Relaxed surfaces of CuO2Al3N2 (P-3m1)

Miller indices refer to the conventional cell with roughly a = 2.9 Å, c = 10.3 Å. A slab's termination, or an adsorbate's site, needn't be the most stable one. Unless it was free, the lattice is the bulk crystal's, which may come from another functional.

A (01-12) slab (15 Al, 5 Cu, 10 N and 10 O atoms), relaxed in r2SCAN+rVV10:
40
Lattice="2.8459 0 0 0 11.4175 0 0 0 24.6376" pbc="T T F"
O 0 1.733 7.168
Al 1.423 2.823 7.524
N 0 4.285 7.668
Cu 0 0.03 7.886
Al 1.423 5.608 7.921
N 0 7.051 8.06
Al 1.423 8.353 8.369
O 0 9.647 8.516
O 1.423 2.755 9.414
Al 0 3.944 9.685
N 1.423 5.363 9.912
Cu 1.423 1.037 10.094
Al 0 6.727 10.12
N 1.423 8.151 10.31
Al 0 9.559 10.498
O 1.423 10.751 10.825
O 0 3.833 11.59
Al 1.423 5.033 11.907
N 0 6.446 12.116
Cu 0 2.128 12.319
Al 1.423 7.837 12.319
N 0 9.228 12.521
Al 1.423 10.641 12.73
O 0 0.423 13.047
O 1.423 4.923 13.812
Al 0 6.115 14.14
N 1.423 7.523 14.327
Cu 1.423 3.219 14.544
Al 0 8.947 14.518
N 1.423 10.311 14.725
Al 0 0.312 14.952
O 1.423 1.501 15.224
O 0 6.026 16.122
Al 1.423 7.32 16.268
N 0 8.622 16.578
Al 1.423 10.065 16.717
Cu 0 4.226 16.751
N 0 11.389 16.97
Al 1.423 1.433 17.114
O 0 2.523 17.47

A (01-13) slab (36 Al, 12 Cu, 24 N and 24 O atoms), relaxed in r2SCAN+rVV10:
96
Lattice="5.6918 0 0 -1.423 12.678 0 0 0 26.1525" pbc="T T F"
Cu 0.003 0.2 7.611
O 1.42 3.023 8.017
O 4.272 3.03 8.015
N 1.423 8.379 8.031
N 4.269 8.419 8.026
O 4.269 11.031 8.034
N 1.424 5.608 8.106
N 4.269 5.621 8.104
Al 0.001 6.989 8.134
Al 2.845 6.989 8.135
Al 0.025 9.769 8.109
Al 2.821 9.769 8.109
O 1.423 10.99 8.063
Al 0.002 4.186 8.207
Al 2.845 4.184 8.202
Cu 1.431 1.509 9.056
Cu 4.263 1.512 9.054
Al 1.423 11.334 9.918
Al 4.269 11.309 10.003
O -0.001 4.405 10.083
O 2.848 4.404 10.08
N -0.001 7.063 10.135
N 2.847 7.063 10.135
Al 1.423 8.46 10.109
Al 4.269 8.465 10.103
N -0.006 9.888 10.067
N 2.852 9.888 10.066
O 0.002 12.591 10.08
O 2.844 12.592 10.079
Al 1.423 5.638 10.154
Al 4.269 5.641 10.154
Cu -0.001 2.87 11.103
Cu 2.847 2.868 11.097
Al 1.427 0.076 12.004
Al 4.265 0.077 12.001
O 1.423 5.846 12.045
O 4.269 5.845 12.046
N 1.423 11.347 12.035
N 4.269 11.347 12.034
O -0.001 1.328 12.115
O 2.847 1.332 12.116
Al 2.847 7.093 12.149
N 1.423 8.514 12.115
N 4.269 8.514 12.117
Al 0.005 9.932 12.075
Al 2.841 9.931 12.076
Al -0.001 7.093 12.151
Cu 1.422 4.313 13.076
Cu 4.27 4.311 13.077
N 1.423 0.11 14.035
N 4.269 0.11 14.038
Al 0.001 1.531 14.001
Al 2.845 1.532 14.003
O 0.001 7.296 14.037
O 2.845 7.293 14.037
O 1.423 2.78 14.106
O 4.268 2.778 14.108
Al 4.265 8.548 14.149
N 0 9.956 14.118
N 2.846 9.955 14.118
Al 1.428 11.371 14.076
Al 4.264 11.371 14.078
Al 1.427 8.547 14.152
Cu 0.001 5.754 15.05
Cu 2.845 5.756 15.056
Al 1.423 0.159 16.049
Al 4.269 0.164 16.044
N 0.001 1.561 16.017
N 2.845 1.562 16.017
Al 1.423 2.984 15.998
Al 4.269 2.986 15.999
O 0.001 4.219 16.069
O 2.844 4.22 16.073
O 1.425 8.71 16.074
O 4.267 8.711 16.072
Al 0 9.993 16.15
N 1.417 11.414 16.086
N 4.275 11.414 16.086
Al 2.846 9.968 16.235
Cu 1.429 7.113 17.099
Cu 4.261 7.116 17.096
Al -0.002 4.438 17.946
Al -0.001 1.635 18.018
Al 2.847 1.635 18.018
N 1.423 3.004 18.049
N 4.268 3.016 18.047
Al 2.847 4.441 17.951
Al 1.448 11.533 18.043
Al 4.244 11.533 18.043
N 1.423 0.205 18.126
N 4.269 0.246 18.121
O 1.42 5.594 18.137
O 4.272 5.601 18.136
O 0 10.271 18.118
O 2.846 10.312 18.09
Cu -0.003 8.424 18.541
